Relaxed point defects in TiSi8N12 (P21/m)

Each is one defect in a periodic cell, named by the atoms that it adds and removes. Nearby atoms may have rearranged, and its site needn't be the most stable one. Unless it was free, the lattice is the bulk crystal's, which may come from another functional.

N in place of one Ti atom (N97Si64Ti7, charge -2, atomic moments summing to 0.7 μB), loosely relaxed in r2SCAN:
168
Lattice="3.8541 5.8617 -6.6071 3.8541 -5.8617 -6.6071 -15.6156 0 -13.1722" pbc="T T T"
N -9.077 0.781 -24.313
N -6.667 -0.662 -24.165
Si -7.513 0.796 -23.639
N -7.58 -2.17 -22.029
N -4.856 0.739 -21.997
N -7.656 0.752 -21.827
Ti -9.502 -2.071 -21.599
Ti -9.448 3.394 -21.517
Si -6.267 -2.196 -20.969
N -8.694 1.324 -21.018
Si -6.185 0.735 -20.897
N -6.173 -0.74 -19.991
N -6.182 2.227 -20.001
N -8.894 0.831 -19.695
N -9.159 -2.179 -19.625
N -1.538 0.731 -19.6
N -9.183 3.706 -19.554
Si -9.058 -0.715 -18.76
Si -9.134 -3.628 -18.675
Si -1.516 -0.734 -18.65
Si -9.073 2.274 -18.648
Si -9.152 5.168 -18.641
Si -6.129 -3.658 -18.294
Si -6.103 -0.729 -18.268
Si -6.105 2.218 -18.271
N -5.297 -2.201 -17.802
N -5.287 0.745 -17.807
N -5.295 3.686 -17.807
N -12.908 -2.134 -17.731
N -10.481 -0.654 -17.747
N -12.954 0.768 -17.667
N -10.5 2.22 -17.678
N -10.508 -3.638 -17.608
N -7.722 -3.641 -17.63
N -7.709 -0.705 -17.64
N -2.913 -0.733 -17.616
N -0.144 -0.739 -17.608
N -7.694 2.221 -17.595
N -2.911 2.204 -17.615
N -12.941 3.668 -17.615
Si -11.276 -2.134 -17.172
Si -3.714 -2.201 -17.111
Si -3.707 0.737 -17.108
Si -11.297 0.767 -17.148
Si -11.287 3.695 -17.109
Si -7.927 -3.647 -15.917
Si -0.342 -0.755 -15.886
Si -7.923 -0.718 -15.917
Si -7.91 2.205 -15.881
Si -0.339 2.179 -15.885
Si -7.921 5.127 -15.906
N -11.438 -2.17 -15.472
N -11.449 0.737 -15.452
N -8.692 -2.181 -15.388
N -3.924 -2.205 -15.391
N -1.153 -2.218 -15.38
N -8.693 0.742 -15.376
N -3.915 0.729 -15.389
N -1.145 0.714 -15.377
N 3.68 0.705 -15.366
N -8.687 3.666 -15.366
N -3.92 3.665 -15.39
N -14.355 -0.783 -15.278
N -6.342 -3.665 -15.192
N 1.243 -0.769 -15.216
N -6.329 -0.729 -15.204
N -6.321 2.198 -15.18
N -6.335 5.131 -15.185
Ti -13.322 0.701 -14.865
Si -5.527 -5.127 -14.729
Si -5.528 -2.198 -14.732
Si -5.516 0.731 -14.726
Si 2.073 0.7 -14.744
Si -5.519 3.667 -14.723
Si -10.126 -2.181 -14.385
Si -10.132 0.74 -14.378
Si -2.547 -2.214 -14.345
Si -2.539 0.718 -14.343
Si -2.542 3.651 -14.345
N -2.536 -3.681 -13.399
N -10.094 -0.723 -13.418
N -2.536 -0.749 -13.4
N -10.087 2.201 -13.413
N -2.534 2.185 -13.398
N 5.082 -0.752 -13.343
N -5.393 -2.201 -12.995
N 2.147 -2.242 -12.994
N -5.386 0.727 -12.99
N 2.085 0.688 -13.029
N -13.017 0.758 -12.958
N -5.386 3.662 -12.989
Si 2.16 -0.763 -12.063
Si 2.123 2.155 -12.096
Si -5.369 -3.665 -12.044
Si -5.372 -0.737 -12.042
Si -5.37 2.195 -12.042
Si -2.389 -3.686 -11.659
Si -2.399 -0.756 -11.661
Si -9.989 -0.722 -11.69
Si -2.398 2.184 -11.66
Si -2.392 5.116 -11.658
Ti 5.383 -0.7 -11.309
Ti 5.357 2.243 -11.305
N -1.574 -5.148 -11.195
N -1.589 -2.221 -11.202
N -9.158 0.739 -11.214
N -1.61 0.712 -11.2
N -1.594 3.651 -11.198
N 3.417 2.105 -11.055
N -3.996 -3.681 -11.002
N 0.79 -3.686 -11.011
N -4.002 -0.754 -10.998
N 0.745 -0.753 -11.036
N 3.464 -0.797 -11.003
N -11.577 -0.717 -11.011
N -6.769 -0.728 -11.012
N -6.77 2.197 -11.014
N -4.001 2.188 -10.996
N 0.726 2.175 -11.047
Si 0.026 -5.153 -10.473
Si -7.569 -2.19 -10.504
Si 0.006 -2.221 -10.488
Si -7.579 0.734 -10.511
Si -0.017 0.71 -10.499
Si 0.002 3.645 -10.485
Si 3.349 2.178 -9.356
Si -4.197 -0.751 -9.275
Si 3.404 -0.752 -9.292
Si -4.198 2.176 -9.273
Si 3.416 -3.691 -9.235
N 5.02 2.32 -9.221
N 5.084 -0.734 -9.04
N 5.086 -3.668 -8.767
N -5.002 -2.218 -8.771
N -0.193 -2.216 -8.774
N -7.782 0.731 -8.789
N -5.01 0.713 -8.775
N -0.205 0.719 -8.78
N -0.198 3.644 -8.768
N 2.644 -5.163 -8.694
N 2.622 -2.226 -8.716
N 2.615 0.716 -8.739
N 2.597 3.643 -8.732
N -2.607 -3.686 -8.604
N -2.619 -0.751 -8.586
N -2.623 2.165 -8.574
Si -1.786 -2.218 -8.119
Si -1.788 0.705 -8.095
Si -1.79 3.631 -8.111
Si 1.223 -5.144 -7.654
Si 1.208 -2.248 -7.707
Si -6.404 0.718 -7.742
Si 1.207 0.72 -7.749
Si 1.202 3.682 -7.702
N 1.214 -3.674 -6.752
N -6.39 -0.745 -6.791
N 1.221 -0.743 -6.825
N 1.225 2.184 -6.81
N -1.721 -2.216 -6.397
N -1.664 0.696 -6.365
Si -1.629 -0.776 -5.408
Si -1.64 2.167 -5.416
Ti 1.566 -0.708 -4.937
Ti 1.548 2.225 -4.914
N -3.06 -0.758 -4.404
N -0.277 -0.805 -4.343
N -0.299 2.141 -4.349
Si -0.403 -0.777 -2.614

N in place of one Ti atom (N97Si64Ti7, charge -4, atomic moments summing to 0.7 μB), loosely relaxed in r2SCAN:
168
Lattice="3.8541 5.8617 -6.6071 3.8541 -5.8617 -6.6071 -15.6156 0 -13.1722" pbc="T T T"
Si -7.424 0.697 -23.935
N -7.576 0.86 -22.201
N -8.673 1.648 -22.202
N -7.574 -2.115 -22.095
N -4.873 0.736 -21.997
Ti -9.473 -2.025 -21.573
Ti -9.362 3.376 -21.45
Si -6.285 -2.174 -21.004
Si -6.333 0.773 -20.973
N -6.226 -0.712 -20.046
N -6.213 2.233 -20.027
N -9.102 -2.172 -19.634
N -8.952 0.727 -19.579
N -1.525 0.735 -19.595
N -9.041 3.622 -19.56
Si -9.086 -3.638 -18.735
Si -9.082 -0.682 -18.735
Si -9.066 2.117 -18.7
Si -9.052 5.101 -18.709
Si -1.511 -0.729 -18.644
Si -6.117 -3.647 -18.317
Si -6.129 -0.72 -18.316
Si -6.123 2.215 -18.299
N -5.273 -2.184 -17.85
N -5.28 0.743 -17.839
N -5.271 3.678 -17.832
N -10.494 -3.657 -17.742
N -10.512 -0.736 -17.723
N -10.506 2.173 -17.697
N -12.935 3.582 -17.69
N -10.457 5.088 -17.719
N -7.697 -3.66 -17.64
N -12.942 -2.265 -17.58
N -7.683 -0.773 -17.612
N -2.903 -0.726 -17.609
N -0.141 -0.735 -17.599
N -12.986 0.653 -17.638
N -7.673 2.228 -17.588
N -2.904 2.203 -17.609
Si -11.295 0.712 -17.173
Si -11.275 3.642 -17.184
Si -11.265 -2.196 -17.148
Si -3.719 -2.191 -17.12
Si -3.722 0.739 -17.119
Si -7.932 -3.666 -15.927
Si -7.904 -0.73 -15.921
Si -0.345 -0.738 -15.875
Si -7.911 2.207 -15.903
Si -0.335 2.192 -15.87
Si -7.934 5.139 -15.912
N -11.344 -2.058 -15.458
N -11.433 0.781 -15.469
N -8.642 -2.193 -15.361
N -3.924 -2.202 -15.394
N -1.161 -2.204 -15.379
N -8.672 0.736 -15.377
N -3.916 0.736 -15.393
N -1.152 0.729 -15.374
N 3.657 0.71 -15.353
N -8.68 3.669 -15.37
N -3.92 3.671 -15.389
N -14.37 -0.793 -15.302
N -6.332 -3.669 -15.193
N -6.313 -0.725 -15.18
N 1.22 -0.743 -15.177
N -6.319 2.202 -15.165
N -6.334 5.135 -15.18
Ti -13.314 0.69 -14.918
Si -5.528 -5.127 -14.73
Si -5.53 -2.199 -14.73
Si -5.517 0.737 -14.723
Si 2.073 0.724 -14.703
Si -5.525 3.671 -14.724
Si -10.085 -2.157 -14.376
Si -10.126 0.752 -14.396
Si -2.553 -2.204 -14.344
Si -2.546 0.729 -14.344
Si -2.548 3.66 -14.341
N -2.537 -3.669 -13.391
N 4.985 -0.756 -13.352
N -10.043 -0.697 -13.409
N -2.539 -0.738 -13.393
N -10.082 2.219 -13.434
N -2.54 2.194 -13.393
N -5.38 -2.199 -12.988
N 2.111 -2.223 -12.974
N -12.94 0.721 -13.001
N -5.373 0.734 -12.983
N 2.093 0.724 -12.989
N -5.377 3.668 -12.985
Si -5.365 -3.663 -12.036
Si -5.363 -0.732 -12.036
Si 2.149 -0.738 -12.042
Si -5.365 2.201 -12.038
Si 2.237 2.176 -12.022
Si -9.955 -0.712 -11.692
Si -2.389 -0.741 -11.65
Si -2.393 2.194 -11.652
Si -2.389 -3.673 -11.647
Si -2.385 5.124 -11.648
Ti 5.384 -0.779 -11.368
N 6.616 0.594 -11.388
N -1.583 -5.136 -11.189
N -1.594 -2.209 -11.19
N -1.6 0.73 -11.192
N -9.128 0.756 -11.219
N -1.589 3.656 -11.198
N -3.996 -3.671 -10.99
N 0.771 -3.672 -10.989
N -11.529 -0.715 -11.011
N -6.756 -0.725 -11.002
N -3.995 -0.741 -10.987
N 0.723 -0.742 -11.025
N 3.435 -0.739 -10.995
N -6.755 2.205 -11.002
N -3.998 2.197 -10.991
N 0.767 2.185 -11.01
N 3.505 2.162 -10.933
Ti 5.499 2.01 -10.695
Si -7.568 -2.191 -10.506
Si 0.002 -2.206 -10.452
Si -7.567 0.743 -10.505
Si -0.002 0.728 -10.466
Si 0.01 3.648 -10.464
Si 0.016 -5.141 -10.444
Si -4.196 -0.743 -9.263
Si 3.386 -0.732 -9.292
Si -4.208 2.187 -9.269
Si 3.225 2.211 -9.251
Si 3.421 -3.666 -9.191
N 5.081 -0.739 -9.11
N 5.108 -3.65 -8.765
N -5.01 -2.207 -8.768
N -7.776 0.733 -8.781
N -5.018 0.722 -8.773
N -0.238 0.718 -8.752
N 4.819 2.331 -8.827
N -0.253 3.634 -8.76
N -0.206 -2.195 -8.749
N 2.623 -2.203 -8.675
N 2.535 0.699 -8.717
N 2.483 3.701 -8.733
N 2.639 -5.137 -8.647
N -2.618 -3.666 -8.572
N -2.651 2.177 -8.554
N -2.637 -0.743 -8.545
Si -1.781 -2.205 -8.072
Si -1.81 0.721 -8.064
Si -1.823 3.646 -8.085
Si -6.406 0.727 -7.734
Si 1.164 0.692 -7.692
Si 1.131 3.684 -7.676
Si 1.209 -5.108 -7.602
Si 1.206 -2.276 -7.644
N 1.188 -0.762 -6.764
N -6.39 -0.737 -6.783
N 1.176 2.176 -6.788
N 1.149 -3.675 -6.723
N -1.709 -2.202 -6.349
N -1.694 0.723 -6.339
Si -1.642 -0.748 -5.378
Si -1.646 2.194 -5.381
Ti 1.532 -0.861 -4.861
Ti 1.543 2.137 -4.879
N -3.092 -0.744 -4.396
N -0.328 -0.733 -4.302
N -0.318 2.196 -4.313
Si -0.433 -0.752 -2.579

N in place of one Si atom (N97Si63Ti8, charge +1), loosely relaxed in r2SCAN:
168
Lattice="3.8541 5.8617 -6.6071 3.8541 -5.8617 -6.6071 -15.6156 0 -13.1722" pbc="T T T"
N -6.809 -0.612 -24.118
N -8.894 0.658 -24.007
N -7.566 0.506 -23.53
N -7.576 0.604 -22.18
N -7.693 -2.188 -21.969
N -4.835 0.732 -21.965
Ti -9.476 0.766 -21.478
Ti -9.522 -2.178 -21.373
Ti -9.51 3.699 -21.352
Si -6.225 0.702 -20.982
Si -6.301 -2.215 -20.94
N -6.315 -0.733 -20.02
N -6.33 2.155 -20.033
N -1.514 0.726 -19.599
N -9.186 0.768 -19.558
N -9.198 -2.177 -19.507
N -9.308 3.736 -19.437
Si -1.502 -0.74 -18.652
Si -9.143 -3.649 -18.579
Si -9.149 -0.7 -18.596
Si -9.164 2.224 -18.586
Si -9.188 5.22 -18.549
Si -6.137 -3.673 -18.272
Si -6.15 -0.737 -18.271
Si -6.157 2.178 -18.281
N -5.313 -2.2 -17.836
N -5.317 0.724 -17.833
N -5.329 3.647 -17.839
N -10.563 -3.616 -17.658
N -7.727 -3.66 -17.586
N -13.005 -2.183 -17.619
N -10.581 -0.719 -17.61
N -7.745 -0.722 -17.586
N -2.917 -0.738 -17.639
N -0.121 -0.742 -17.608
N -10.586 2.217 -17.588
N -7.752 2.202 -17.589
N -2.923 2.191 -17.644
N -7.764 5.139 -17.575
Si -11.341 -2.221 -17.088
Si -3.717 -2.204 -17.13
Si -11.374 0.734 -17.089
Si -3.72 0.726 -17.131
Si -11.392 3.665 -17.054
Si -7.91 -3.655 -15.868
Si -7.933 -0.735 -15.857
Si -0.332 -0.736 -15.888
Si -7.936 2.191 -15.858
Si -0.333 2.193 -15.887
Si -7.913 5.116 -15.853
N -11.542 -2.296 -15.374
N -3.921 -2.2 -15.41
N -1.134 -2.202 -15.387
N -11.528 0.707 -15.387
N -8.74 0.727 -15.351
N -3.928 0.729 -15.41
N -1.138 0.728 -15.387
N -8.746 3.661 -15.357
N -3.926 3.656 -15.414
N -8.734 -2.204 -15.349
N -6.33 -3.665 -15.179
N -6.343 -0.739 -15.18
N 1.257 -0.732 -15.177
N -6.348 2.192 -15.178
N -6.332 5.118 -15.177
Ti -13.353 0.756 -14.805
Si -5.507 -5.134 -14.721
Si -5.508 -2.2 -14.721
Si -5.517 0.726 -14.723
Si 2.084 0.73 -14.726
Si -5.51 3.652 -14.72
Si -2.54 -2.202 -14.364
Si -2.545 0.729 -14.366
Si -2.544 3.66 -14.368
Si -10.15 -2.222 -14.343
Si -10.157 0.716 -14.337
N -2.526 -3.667 -13.414
N -10.171 -0.755 -13.401
N -2.529 -0.736 -13.417
N 5.161 -0.728 -13.44
N -10.157 2.185 -13.398
N -2.533 2.195 -13.419
N -5.367 -2.204 -12.992
N 2.247 -2.203 -13.001
N -5.372 0.725 -12.994
N 2.27 0.728 -12.991
N -5.369 3.655 -12.992
N -13.059 0.762 -12.915
Si 2.255 -0.742 -12.055
Si -5.358 -3.67 -12.045
Si -5.358 -0.74 -12.045
Si -5.359 2.189 -12.045
Si 2.285 2.195 -12.05
Si -2.385 -3.666 -11.682
Si -10.016 -0.744 -11.667
Si -2.382 -0.735 -11.686
Si -2.384 2.193 -11.688
Si -2.383 5.122 -11.684
Ti 5.462 -0.718 -11.551
N -1.564 -5.134 -11.219
N -1.558 -2.199 -11.221
N -9.174 0.717 -11.22
N -1.548 0.731 -11.237
N -1.553 3.654 -11.229
N -3.978 -3.668 -10.999
N 0.818 -3.668 -11.038
N -6.776 -0.744 -11.034
N -3.975 -0.735 -11.002
N 0.844 -0.739 -11.032
N 3.632 -0.744 -10.989
N -6.776 2.189 -11.032
N -3.976 2.19 -11.004
N 0.864 2.198 -11.029
N 3.683 2.185 -10.996
Si 0.02 -5.131 -10.526
Si -7.581 -2.208 -10.529
Si 0.027 -2.201 -10.527
Si -7.574 0.722 -10.523
Si 0.038 0.732 -10.543
Si 0.033 3.659 -10.536
Si 3.407 -3.659 -9.289
Si -4.185 -0.739 -9.283
Si 3.409 -0.725 -9.287
Si -4.186 2.194 -9.284
Si 3.42 2.209 -9.293
N -0.169 -5.125 -8.794
N 2.635 -5.121 -8.762
N -4.99 -2.202 -8.779
N -0.166 -2.214 -8.797
N 2.64 -2.191 -8.766
N -7.775 0.727 -8.802
N -4.986 0.728 -8.778
N -0.178 0.733 -8.82
N 2.631 0.744 -8.795
N -0.171 3.673 -8.807
N 2.638 3.67 -8.778
N 5.053 -3.637 -8.733
N 5.047 -0.681 -8.694
N 5.049 2.218 -8.678
N -2.599 -3.669 -8.567
N -2.594 -0.741 -8.577
N -2.595 2.198 -8.581
Si -1.767 -2.205 -8.123
Si -1.773 0.729 -8.136
Si -1.77 3.662 -8.129
Si 1.219 -5.122 -7.767
Si 1.224 -2.203 -7.766
Si -6.393 0.729 -7.756
Si 1.21 0.737 -7.798
Si 1.218 3.669 -7.783
N 1.274 -0.724 -6.864
N 1.269 2.199 -6.866
N 1.331 -3.668 -6.808
N -6.383 -0.738 -6.809
N -1.593 -2.203 -6.388
N -1.623 0.729 -6.402
Si -1.628 -0.732 -5.454
Si -1.634 2.191 -5.457
Ti 1.53 -0.734 -4.975
Ti 1.527 2.196 -4.978
Ti 1.699 -3.705 -4.911
N 2.597 0.738 -4.468
N 2.605 3.669 -4.474
N -3.034 -0.732 -4.433
N -0.278 -0.724 -4.381
N -0.281 2.187 -4.384
Si -0.446 -0.721 -2.68
N 1.199 -0.72 -2.114

N in place of one Si atom (N97Si63Ti8, charge -1, atomic moments summing to 1.6 μB), loosely relaxed in r2SCAN:
168
Lattice="3.8541 5.8617 -6.6071 3.8541 -5.8617 -6.6071 -15.6156 0 -13.1722" pbc="T T T"
N -6.778 -0.686 -24.091
N -8.848 0.594 -24.031
N -7.556 0.389 -23.51
N -7.586 0.549 -22.136
N -7.638 -2.246 -21.982
N -4.82 0.74 -21.969
Ti -9.461 0.747 -21.525
Ti -9.481 -2.178 -21.447
Ti -9.487 3.69 -21.394
Si -6.276 -2.209 -20.951
Si -6.24 0.708 -21.01
N -6.262 -0.729 -20.026
N -6.305 2.172 -20.049
N -9.125 -2.137 -19.587
N -1.516 0.734 -19.605
N -9.153 0.79 -19.594
N -9.28 3.751 -19.469
Si -1.503 -0.731 -18.657
Si -9.125 -3.583 -18.594
Si -9.139 -0.685 -18.643
Si -9.154 2.237 -18.623
Si -9.204 5.234 -18.551
Si -6.107 -3.664 -18.286
Si -6.138 -0.731 -18.291
Si -6.15 2.19 -18.307
N -5.287 -2.188 -17.839
N -5.306 0.737 -17.838
N -5.319 3.659 -17.845
N -7.678 -3.643 -17.617
N -12.954 -2.236 -17.644
N -10.554 -0.678 -17.641
N -7.729 -0.711 -17.609
N -2.906 -0.728 -17.632
N -0.126 -0.737 -17.61
N -10.564 2.207 -17.621
N -7.736 2.215 -17.611
N -2.918 2.2 -17.641
N -13.006 3.656 -17.596
N -10.38 -3.487 -17.546
Si -11.296 -2.201 -17.109
Si -3.71 -2.194 -17.128
Si -11.356 0.741 -17.109
Si -3.721 0.735 -17.134
Si -11.382 3.633 -17.07
Si -7.93 -3.645 -15.912
Si -7.927 -0.725 -15.885
Si -0.333 -0.734 -15.889
Si -7.927 2.203 -15.885
Si -0.334 2.196 -15.886
Si -7.913 5.131 -15.871
N -11.522 -2.2 -15.381
N -3.917 -2.195 -15.407
N -1.139 -2.2 -15.387
N -11.506 0.731 -15.399
N -8.717 0.739 -15.367
N -3.92 0.735 -15.411
N -1.14 0.73 -15.387
N -8.71 3.668 -15.36
N -3.922 3.662 -15.415
N -8.698 -2.183 -15.338
N -6.331 -3.658 -15.193
N -6.329 -0.728 -15.196
N 1.249 -0.734 -15.181
N -6.334 2.199 -15.189
N -6.322 5.127 -15.188
Ti -13.336 0.754 -14.8
Si -5.516 -5.121 -14.734
Si -5.518 -2.196 -14.735
Si -5.516 0.734 -14.733
Si 2.078 0.73 -14.716
Si -5.513 3.662 -14.73
Si -10.14 -2.199 -14.363
Si -2.542 -2.198 -14.36
Si -10.14 0.73 -14.355
Si -2.544 0.732 -14.364
Si -2.545 3.663 -14.367
N 5.112 -0.735 -13.456
N -2.526 -3.663 -13.411
N -10.133 -0.735 -13.407
N -2.527 -0.733 -13.412
N -10.097 2.19 -13.405
N -2.533 2.198 -13.416
N -5.369 -2.198 -12.999
N 2.207 -2.202 -12.991
N -5.371 0.732 -12.998
N 2.216 0.727 -12.987
N -5.37 3.662 -12.996
N -13.061 0.79 -12.909
Si -5.362 -3.663 -12.05
Si -5.359 -0.735 -12.049
Si 2.23 -0.739 -12.036
Si -5.36 2.196 -12.048
Si 2.261 2.192 -12.034
Si -2.387 -3.665 -11.675
Si -10.011 -0.729 -11.68
Si -2.384 -0.733 -11.677
Si -2.386 2.197 -11.681
Si -2.384 5.126 -11.68
Ti 5.411 -0.662 -11.547
Ti 5.509 2.048 -11.498
N -1.571 -5.132 -11.218
N -1.572 -2.199 -11.212
N -9.15 0.722 -11.219
N -1.566 0.735 -11.222
N -1.564 3.66 -11.225
N -3.985 -3.666 -11.001
N 0.799 -3.666 -11.031
N -11.604 -0.709 -10.983
N -6.765 -0.738 -11.027
N -3.981 -0.732 -11.002
N 0.802 -0.737 -11.029
N 3.561 -0.744 -10.964
N -6.765 2.197 -11.025
N -3.981 2.196 -11.003
N 0.826 2.195 -11.025
N 3.617 2.19 -10.981
Si 0.018 -5.132 -10.512
Si -7.583 -2.199 -10.534
Si 0.018 -2.201 -10.506
Si -7.568 0.728 -10.521
Si 0.024 0.733 -10.516
Si 0.025 3.659 -10.519
Si 3.406 -3.661 -9.269
Si -4.187 -0.736 -9.281
Si 3.393 -0.729 -9.27
Si -4.188 2.196 -9.281
Si 3.413 2.202 -9.285
N -0.186 -5.126 -8.792
N 2.628 -5.128 -8.752
N -4.993 -2.2 -8.779
N -0.181 -2.209 -8.782
N -7.771 0.735 -8.799
N -4.992 0.73 -8.778
N -0.188 0.73 -8.796
N 5.068 2.217 -8.752
N -0.186 3.662 -8.799
N 2.634 3.664 -8.753
N 5.053 -3.654 -8.73
N 2.626 -2.199 -8.739
N 5.036 -0.697 -8.711
N 2.624 0.743 -8.748
N -2.607 -3.666 -8.57
N -2.605 -0.737 -8.572
N -2.606 2.196 -8.576
Si -1.775 -2.202 -8.107
Si -1.777 0.73 -8.113
Si -1.776 3.661 -8.114
Si 1.212 -5.13 -7.752
Si -6.396 0.733 -7.753
Si 1.207 0.731 -7.755
Si 1.212 3.665 -7.763
Si 1.214 -2.215 -7.734
N 1.279 -3.681 -6.81
N -6.384 -0.735 -6.807
N 1.252 -0.735 -6.834
N 1.245 2.201 -6.841
N -1.633 -2.203 -6.378
N -1.644 0.73 -6.384
Si -1.618 -0.735 -5.431
Si -1.631 2.195 -5.433
Ti 1.572 -0.786 -4.933
Ti 1.543 2.208 -4.937
N 2.61 0.726 -4.474
N -3.046 -0.734 -4.424
N -0.279 -0.733 -4.367
N -0.296 2.194 -4.363
Si -0.443 -0.728 -2.669
N 1.208 -0.718 -2.126

N in place of one Si atom (N97Si63Ti8, charge -3), loosely relaxed in r2SCAN:
168
Lattice="3.8541 5.8617 -6.6071 3.8541 -5.8617 -6.6071 -15.6156 0 -13.1722" pbc="T T T"
N -8.804 0.763 -24.611
N -8.105 -0.086 -23.927
N -7.608 -2.064 -22.052
N -4.893 0.801 -21.959
N -7.768 1.257 -21.712
Ti -9.451 -2.302 -21.518
Ti -9.316 3.459 -21.469
Ti -9.382 0.645 -21.428
Si -6.297 -2.087 -20.97
Si -6.323 0.905 -20.949
N -6.272 -0.617 -20.024
N -6.132 2.34 -19.95
N -9.141 -2.158 -19.625
N -1.532 0.784 -19.592
N -9.232 0.728 -19.482
N -9.134 3.655 -19.543
Si -9.245 5.168 -18.656
Si -9.135 -3.613 -18.612
Si -9.159 -0.733 -18.624
Si -1.515 -0.68 -18.641
Si -9.134 2.191 -18.618
Si -6.109 -3.583 -18.299
Si -6.151 -0.651 -18.296
Si -6.131 2.289 -18.247
N -10.82 4.984 -17.945
N -5.283 -2.111 -17.841
N -5.31 0.802 -17.793
N -5.338 3.767 -17.746
N -7.665 -3.616 -17.638
N -12.899 -2.316 -17.614
N -10.538 -0.717 -17.603
N -7.724 -0.699 -17.597
N -2.906 -0.669 -17.604
N -0.136 -0.719 -17.596
N -12.978 0.607 -17.644
N -10.53 2.164 -17.599
N -7.719 2.245 -17.578
N -2.929 2.264 -17.613
N -10.281 -3.508 -17.465
Si -11.386 3.583 -17.151
Si -11.223 -2.246 -17.079
Si -3.727 -2.134 -17.117
Si -11.323 0.708 -17.105
Si -3.732 0.792 -17.112
Si -8.002 -3.596 -15.948
Si -7.925 -0.665 -15.884
Si -0.333 -0.737 -15.871
Si -0.332 2.196 -15.872
Si -7.939 2.263 -15.87
Si -7.97 5.211 -15.873
N -3.932 -2.159 -15.393
N -1.144 -2.2 -15.366
N -11.408 -1.973 -15.375
N -1.138 0.732 -15.365
N 3.676 0.677 -15.391
N -3.917 0.784 -15.386
N -11.491 0.851 -15.401
N -3.925 3.712 -15.379
N -8.66 -2.108 -15.313
N -14.357 -0.914 -15.314
N -8.704 0.798 -15.343
N -8.711 3.734 -15.35
N -6.366 -3.61 -15.191
N 1.25 -0.758 -15.184
N -6.322 -0.666 -15.181
N -6.338 2.258 -15.161
N -6.355 5.191 -15.177
Ti -13.324 0.596 -14.838
Si -5.551 -5.062 -14.731
Si -5.55 -2.155 -14.732
Si 2.089 0.706 -14.717
Si -5.522 0.791 -14.719
Si -5.535 3.728 -14.72
Si -2.558 -2.187 -14.35
Si -10.082 -2.077 -14.312
Si 5.087 0.635 -14.323
Si -2.546 0.747 -14.345
Si -10.144 0.83 -14.347
Si -2.549 3.676 -14.342
N -2.539 -3.653 -13.398
N 5.103 -0.831 -13.404
N -2.538 -0.722 -13.4
N -10.089 -0.615 -13.364
N -2.531 2.21 -13.393
N -10.094 2.3 -13.414
N -5.385 -2.152 -12.987
N 2.186 -2.236 -12.995
N 2.19 0.702 -12.996
N -13.042 0.766 -12.955
N -5.376 0.78 -12.978
N -5.381 3.715 -12.979
Si -5.381 -3.614 -12.035
Si 2.244 -0.765 -12.048
Si -5.373 -0.69 -12.036
Si -5.371 2.246 -12.032
Si 2.253 2.165 -12.033
Si -2.396 -3.663 -11.661
Si -2.395 -0.73 -11.663
Si -2.389 2.201 -11.658
Si -2.39 5.13 -11.657
Si -10.046 -0.641 -11.64
Ti 5.487 2.028 -11.555
Ti 5.503 -0.782 -11.44
N -1.581 -5.13 -11.201
N -1.585 -2.197 -11.21
N -1.577 0.731 -11.209
N -9.158 0.806 -11.196
N -1.574 3.663 -11.204
N 0.773 -3.686 -11.042
N -3.998 -3.65 -10.99
N 0.797 -0.757 -11.048
N 3.576 -0.788 -11.007
N -11.659 -0.667 -10.987
N -6.767 -0.676 -11.002
N -3.994 -0.719 -10.989
N 3.577 2.137 -10.985
N -3.99 2.214 -10.987
N 0.799 2.175 -11.041
N -6.769 2.254 -11.002
Si 0.02 -5.155 -10.497
Si 0.014 -2.215 -10.513
Si -7.595 -2.129 -10.497
Si 0.026 0.71 -10.514
Si -7.586 0.789 -10.504
Si 0.03 3.64 -10.505
Si 3.411 -3.763 -9.251
Si 3.444 -0.828 -9.308
Si -4.19 -0.735 -9.265
Si 3.446 2.101 -9.285
Si -4.189 2.194 -9.263
N 5.131 -0.871 -8.949
N -4.997 -2.2 -8.759
N -0.189 -2.231 -8.8
N -5 0.732 -8.76
N -0.18 0.679 -8.798
N -7.787 0.773 -8.78
N 5.088 2.063 -8.814
N -0.18 3.618 -8.791
N 5.056 -3.81 -8.745
N 2.641 -2.277 -8.742
N 2.653 0.629 -8.748
N 2.641 3.563 -8.741
N -2.602 -3.685 -8.576
N -2.608 -0.755 -8.573
N -2.603 2.171 -8.576
Si -1.768 -2.221 -8.105
Si -1.764 0.704 -8.109
Si -1.765 3.635 -8.112
Si 1.22 -2.273 -7.751
Si 1.235 0.64 -7.757
Si -6.412 0.744 -7.74
Si 1.231 3.589 -7.735
N 1.221 -3.732 -6.86
N 1.231 2.105 -6.853
N 1.247 -0.814 -6.824
N -6.387 -0.721 -6.786
N -1.651 -2.226 -6.381
N -1.656 0.698 -6.382
Si -1.602 -0.764 -5.415
Si -1.643 2.165 -5.427
Ti 1.601 -0.896 -4.893
Ti 1.496 2.046 -4.941
N 2.592 3.416 -4.457
N -3.053 -0.755 -4.429
N -0.273 -0.786 -4.351
N -0.343 2.134 -4.347
Si -0.396 -0.843 -2.638
N -1.21 0.623 -2.116
